Relaxed surfaces of Ti8C3N4 (I4/mmm)

Miller indices refer to the conventional cell with roughly a = 6.0 Å, c = 8.5 Å. A slab's termination, or an adsorbate's site, needn't be the most stable one. Unless it was free, the lattice is the bulk crystal's, which may come from another functional.

A (110) slab (9 C, 12 N and 24 Ti atoms), relaxed in r2SCAN with the first 15 atoms held:
45
Lattice="6.0301 0 0 -0.012 6.0301 0 0 0 25.427" pbc="T T F"
Ti 3.009 3.015 11.618
Ti 0 0 11.731
Ti 3.015 0 11.675
N 1.505 1.508 11.675
C 4.52 1.508 11.675
Ti -0.006 3.015 11.675
C 1.499 4.523 11.675
N 4.514 4.523 11.675
C 0 0 13.809
N 3.015 0 13.809
Ti 1.459 1.462 13.809
Ti 4.56 1.468 13.809
N -0.006 3.015 13.809
Ti 1.459 4.563 13.809
Ti 4.559 4.568 13.809
C 4.526 1.501 7.308
C 1.492 4.529 7.308
Ti 0 0 7.407
N 1.489 1.492 7.421
N 4.529 4.538 7.421
Ti 3.015 0 7.521
Ti -0.006 3.015 7.521
Ti 3.009 3.015 7.469
N 3.015 0 9.522
N -0.006 3.015 9.522
C 3.009 3.015 9.536
Ti 4.485 1.542 9.556
Ti 1.551 1.554 9.558
Ti 1.533 4.488 9.556
Ti 4.467 4.476 9.558
Ti 0 0 15.892
Ti 3.015 0 15.909
N 1.507 1.51 15.938
Ti -0.006 3.015 15.909
N 4.511 4.52 15.938
C 4.518 1.509 15.963
Ti 3.009 3.015 15.953
C 1.5 4.521 15.963
Ti 1.563 1.566 17.946
Ti 4.456 4.464 17.946
Ti 4.467 1.56 17.993
Ti 1.551 4.47 17.993
N 3.015 0 18.127
N -0.006 3.015 18.127
C 3.009 3.015 18.117

A (001) slab (9 C, 12 N and 24 Ti atoms), relaxed in r2SCAN with the first 15 atoms held:
45
Lattice="6.0361 0 0 0 6.0361 0 0 0 25.4137" pbc="T T F"
C 3.018 0 11.61
Ti 1.549 1.549 11.61
Ti 4.487 1.549 11.61
C 0 3.018 11.61
C 3.018 3.018 11.61
Ti 1.549 4.487 11.61
Ti 4.487 4.487 11.61
Ti 3.018 0 13.74
N 1.509 1.509 13.74
N 4.527 1.509 13.74
Ti 0 3.018 13.74
Ti 3.018 3.018 13.675
N 1.509 4.527 13.74
N 4.527 4.527 13.74
Ti 0 0 13.804
C 3.018 0 7.258
C 0 3.018 7.258
C 0 0 7.353
Ti 1.459 1.459 7.462
Ti 4.577 1.459 7.462
Ti 1.459 4.577 7.462
Ti 4.577 4.577 7.462
Ti 0 0 9.483
Ti 3.018 0 9.516
N 1.508 1.508 9.47
N 4.529 1.508 9.47
Ti 0 3.018 9.516
Ti 3.018 3.018 9.528
N 1.508 4.529 9.47
N 4.529 4.529 9.47
Ti 1.467 1.467 15.849
Ti 4.569 1.467 15.849
Ti 1.467 4.569 15.849
Ti 4.569 4.569 15.849
C 0 0 15.865
C 3.018 0 15.904
C 0 3.018 15.904
Ti 0 0 17.905
Ti 3.018 0 17.895
Ti 0 3.018 17.895
N 1.523 1.523 18.05
N 4.513 1.523 18.05
Ti 3.018 3.018 17.953
N 1.523 4.513 18.05
N 4.513 4.513 18.05
